Relaxed crystal structures

Y3Pd2In3 (P-62m), relaxed in r2SCAN:
{"group": "P-62m", "cell": {"a": 7.655, "c": 3.684}, "sites": [["Y", "3f", 0.4167, 0, 0], ["Pd", "2d", "1/3", "2/3", 0.5], ["In", "3g", 0.7664, 0, 0.5]]}

Y2RhSi (Amm2), relaxed in r2SCAN:
{"group": "Amm2", "cell": {"a": 3.996, "b": 4.143, "c": 10.605}, "sites": [["Y", "2a", 0, 0, 0], ["Y", "2b", 0.5, 0, 0.2808], ["Rh", "2a", 0, 0, 0.7149], ["Si", "2b", 0.5, 0, 0.5737]]}
